Relaxed crystal structures

RbSnIO6 (P6322), relaxed in r2SCAN+rVV10:
{"group": "P6_322", "cell": {"a": 5.293, "c": 12.436}, "sites": [["Rb", "2a", 0, 0, 0], ["Sn", "2c", "1/3", "2/3", 0.25], ["I", "2d", "1/3", "2/3", 0.75], ["O", "12i", 0.0253, 0.3938, 0.8379]]}

Zr2SnS6 (P-31m), relaxed in r2SCAN+rVV10:
{"group": "P-31m", "cell": {"a": 6.372, "c": 5.934}, "sites": [["Sn", "1a", 0, 0, 0], ["Zr", "2c", "1/3", "2/3", 0], ["S", "6k", 0.333, 0, 0.2451]]}

Zr2SnS6 (P-3m1), relaxed in r2SCAN+rVV10:
{"group": "P-3m1", "cell": {"a": 3.67, "c": 17.66}, "sites": [["Sn", "1a", 0, 0, 0], ["Zr", "2c", 0, 0, 0.334], ["S", "2d", "1/3", "2/3", 0.0827], ["S", "2d", "1/3", "2/3", 0.4158], ["S", "2d", "1/3", "2/3", 0.7478]]}

Sn8Si17O32S18 (R-3m), relaxed in r2SCAN+rVV10:
{"group": "R-3m", "cell": {"a": 10.617, "c": 40.881}, "sites": [["Si", "3a", 0, 0, 0], ["Sn", "6c", 0, 0, 0.3325], ["Sn", "18f", 0.3308, 0, 0], ["S", "18h", 0.1018, 0.8982, 0.0346], ["S", "18h", 0.4439, 0.5561, 0.0364], ["S", "18h", 0.7785, 0.2215, 0.0371], ["Si", "18h", 0.4999, 0.5001, 0.127], ["Si", "18h", 0.1667, 0.8333, 0.1275], ["Si", "6c", 0, 0, 0.128], ["Si", "6c", 0, 0, 0.2067], ["O", "18h", 0.4996, 0.5004, 0.1664], ["O", "6c", 0, 0, 0.1674], ["O", "36i", 0.5838, 0.6671, 0.1144], ["O", "18h", 0.5832, 0.4168, 0.1139], ["O", "18h", 0.0831, 0.9169, 0.1152]]}

Sn8Si17O32S18 (P-3m1), relaxed in r2SCAN+rVV10:
{"group": "P-3m1", "cell": {"a": 10.617, "c": 13.588}, "sites": [["Si", "1a", 0, 0, 0], ["Sn", "2d", "1/3", "2/3", 0.0056], ["Sn", "6g", 0.3305, 0, 0], ["S", "6i", 0.1014, 0.8986, 0.1044], ["S", "6i", 0.4458, 0.5542, 0.1127], ["S", "6i", 0.777, 0.223, 0.1081], ["Si", "6i", 0.1666, 0.8334, 0.3806], ["Si", "6i", 0.8334, 0.1666, 0.3821], ["Si", "2d", "1/3", "2/3", 0.3793], ["Si", "2d", "1/3", "2/3", 0.6161], ["O", "6i", 0.1662, 0.8338, 0.4993], ["O", "2d", "1/3", "2/3", 0.4977], ["O", "12j", 0.2506, 0.0004, 0.3426], ["O", "6i", 0.2498, 0.7502, 0.3414], ["O", "6i", 0.7498, 0.2502, 0.3452]]}

Sn2C3Cl4 (P-3m1), relaxed in r2SCAN+rVV10:
{"group": "P-3m1", "cell": {"a": 4.252, "c": 26.429}, "sites": [["C", "6g", 0.3335, 0, 0], ["Cl", "2c", 0, 0, 0.1245], ["Sn", "2d", "1/3", "2/3", 0.1801], ["Cl", "2d", "1/3", "2/3", 0.7642], ["Cl", "2c", 0, 0, 0.3393], ["Sn", "2d", "1/3", "2/3", 0.395], ["Cl", "2d", "1/3", "2/3", 0.5498]]}

Sn9Si16O30S20 (C2), relaxed in r2SCAN+rVV10:
{"group": "C2", "cell": {"a": 18.677, "b": 10.578, "c": 13.825, "beta": 91.39}, "sites": [["Sn", "2b", 0, 0.297, 0.5], ["Sn", "2b", 0, 0.6307, 0.5], ["Sn", "2b", 0, 0.9635, 0.5], ["Sn", "4c", 0.1669, 0.1303, 0.4993], ["Sn", "4c", 0.1669, 0.4638, 0.5029], ["Sn", "4c", 0.1666, 0.7971, 0.4991], ["S", "4c", 0.1098, 0.2985, 0.3929], ["S", "4c", 0.109, 0.6296, 0.3923], ["S", "4c", 0.1088, 0.9637, 0.3907], ["S", "4c", 0.2756, 0.1319, 0.3902], ["S", "4c", 0.2753, 0.4636, 0.3932], ["S", "4c", 0.2752, 0.7957, 0.39], ["S", "4c", 0.9418, 0.1298, 0.3924], ["S", "4c", 0.9426, 0.464, 0.3909], ["S", "4c", 0.9422, 0.7971, 0.3916], ["S", "4c", 0.0038, 0.2931, 0.1852], ["Si", "4c", 0.0938, 0.2192, 0.1161], ["Si", "4c", 0.9111, 0.2194, 0.1163], ["Si", "4c", 0.1827, 0.4604, 0.1145], ["Si", "4c", 0.8216, 0.4604, 0.1176], ["Si", "4c", 0.0847, 0.6939, 0.1166], ["Si", "4c", 0.9192, 0.6944, 0.117], ["Si", "4c", 0.1588, -0.0453, 0.1177], ["Si", "4c", 0.8455, -0.0445, 0.1153], ["O", "4c", 0.1148, 0.0783, 0.1528], ["O", "4c", 0.8912, 0.0779, 0.1517], ["O", "4c", 0.1556, 0.3208, 0.1457], ["O", "4c", 0.8511, 0.3213, 0.1481], ["O", "4c", 0.1321, 0.5733, 0.1541], ["O", "4c", 0.8731, 0.5748, 0.1563], ["O", "4c", 0.122, 0.8248, 0.1546], ["O", "4c", 0.8831, 0.8258, 0.1533], ["O", "4c", 0.0027, 0.6853, 0.1536], ["O", "4c", 0.2647, 0.4724, 0.1537], ["O", "4c", 0.2409, -0.03, 0.1573], ["O", "4c", 0.0829, 0.216, -0.0001], ["O", "4c", 0.1815, 0.4695, -0.0016], ["O", "4c", 0.0829, 0.6937, -0.0002], ["O", "4c", 0.1577, -0.0474, 0.0012]]}

Sn9Si16O30S20 (P-1), relaxed in r2SCAN+rVV10:
{"group": "P-1", "cell": {"a": 10.732, "b": 10.581, "c": 13.839, "alpha": 90.07, "beta": 91.22, "gamma": 119.55}, "sites": [["Sn", "1b", 0, 0, 0.5], ["Sn", "2i", 0.0001, 0.3332, 0.499], ["Sn", "2i", 0.3332, 0, 0.4985], ["Sn", "2i", 0.3338, 0.3336, 0.5004], ["Sn", "2i", 0.334, 0.667, 0.5028], ["S", "2i", 0.2175, 0.1096, 0.391], ["S", "2i", 0.2202, 0.444, 0.3931], ["S", "2i", 0.2173, 0.774, 0.3924], ["S", "2i", 0.551, 0.1071, 0.3904], ["S", "2i", 0.5499, 0.4425, 0.39], ["S", "2i", 0.5505, 0.7755, 0.393], ["S", "2i", 0.8832, 0.1072, 0.3922], ["S", "2i", 0.8848, 0.4432, 0.3911], ["S", "2i", 0.8848, 0.7752, 0.3917], ["S", "2i", 0.0088, 0.3402, 0.1875], ["Si", "2i", 0.1885, 0.3564, 0.118], ["Si", "2i", 0.8232, 0.1745, 0.1184], ["Si", "2i", 0.3656, 0.6834, 0.1145], ["Si", "2i", 0.6433, 0.3223, 0.1177], ["Si", "2i", 0.1693, 0.8213, 0.1146], ["Si", "2i", 0.8373, 0.6564, 0.1149], ["Si", "2i", 0.3172, 0.1566, 0.1176], ["Si", "2i", 0.6915, 0.8458, 0.1152], ["O", "2i", 0.2294, 0.2354, 0.1542], ["O", "2i", 0.7837, 0.0129, 0.1531], ["O", "2i", 0.3121, 0.5189, 0.1502], ["O", "2i", 0.7036, 0.2157, 0.1526], ["O", "2i", 0.2641, 0.7476, 0.1507], ["O", "2i", 0.7449, 0.4903, 0.1532], ["O", "2i", 0.2438, 0.9892, 0.1531], ["O", "2i", 0.7657, 0.7521, 0.1518], ["O", "2i", 0.0047, 0.7301, 0.1503], ["O", "2i", 0.5297, 0.7812, 0.1529], ["O", "2i", 0.4817, 0.253, 0.1567], ["O", "2i", 0.1683, 0.3455, 0.002], ["O", "2i", 0.1663, 0.8213, -0.0023], ["O", "2i", 0.3621, 0.6809, -0.0016], ["O", "2i", 0.314, 0.156, 0.0012]]}

Sn9Si16O30S20 (Cm), relaxed in r2SCAN+rVV10:
{"group": "Cm", "cell": {"a": 18.728, "b": 10.625, "c": 13.854, "beta": 87.22}, "sites": [["Sn", "2a", 0, 0, 0.505], ["Sn", "4b", 0.0001, 0.3332, 0.5047], ["Sn", "2a", 0.3335, 0, 0.5023], ["Sn", "4b", 0.3335, 0.3334, 0.5041], ["Sn", "2a", 0.6671, 0, 0.5081], ["Sn", "4b", 0.6669, 0.3335, 0.5037], ["S", "2a", 0.1145, 0, 0.3958], ["S", "4b", 0.1156, 0.3349, 0.3982], ["S", "2a", 0.4484, 0, 0.3961], ["S", "4b", 0.448, 0.3339, 0.3969], ["S", "2a", 0.781, 0, 0.3972], ["S", "4b", 0.7814, 0.3328, 0.3949], ["S", "2a", 0.8852, 0, 0.6128], ["S", "4b", 0.8849, 0.3337, 0.6116], ["S", "2a", 0.5513, 0, 0.6142], ["S", "4b", 0.5522, 0.3336, 0.6125], ["S", "2a", 0.2188, 0, 0.6112], ["S", "4b", 0.2195, 0.3317, 0.6134], ["S", "4b", 0.023, 0.325, 0.1889], ["Si", "4b", 0.1165, 0.2637, 0.1142], ["Si", "4b", 0.9348, 0.2636, 0.1143], ["Si", "2a", 0.7097, 0, 0.11], ["Si", "2a", 0.3418, 0, 0.1114], ["Si", "2a", 0.1814, 0, 0.1113], ["Si", "2a", 0.8702, 0, 0.1103], ["O", "4b", 0.1398, 0.125, 0.1491], ["O", "4b", 0.909, 0.1247, 0.1488], ["O", "4b", 0.1727, 0.3699, 0.1466], ["O", "4b", 0.8764, 0.3698, 0.1476], ["O", "2a", 0.2601, 0, 0.1523], ["O", "2a", 0.7884, 0, 0.1504], ["O", "4b", 0.1122, 0.2598, -0.0017], ["O", "4b", 0.9473, 0.2597, -0.0015], ["O", "2a", 0.7099, 0, -0.0059], ["O", "2a", 0.3496, 0, -0.0047], ["O", "2a", 0.1891, 0, -0.005], ["O", "2a", 0.871, 0, -0.0059], ["Si", "4b", 0.1167, 0.2574, 0.8814], ["Si", "4b", 0.9512, 0.2574, 0.8816], ["Si", "2a", 0.7087, 0, 0.8782], ["Si", "2a", 0.3593, 0, 0.8794], ["Si", "2a", 0.1943, 0, 0.8784], ["Si", "2a", 0.8739, 0, 0.8776], ["O", "4b", 0.0352, 0.2681, 0.8459], ["O", "4b", 0.1538, 0.1266, 0.8435], ["O", "4b", 0.9169, 0.1268, 0.8431], ["O", "4b", 0.1658, 0.3757, 0.8441], ["O", "4b", 0.9046, 0.3758, 0.8451], ["O", "2a", 0.2784, 0, 0.8404], ["O", "2a", 0.7925, 0, 0.8394]]}
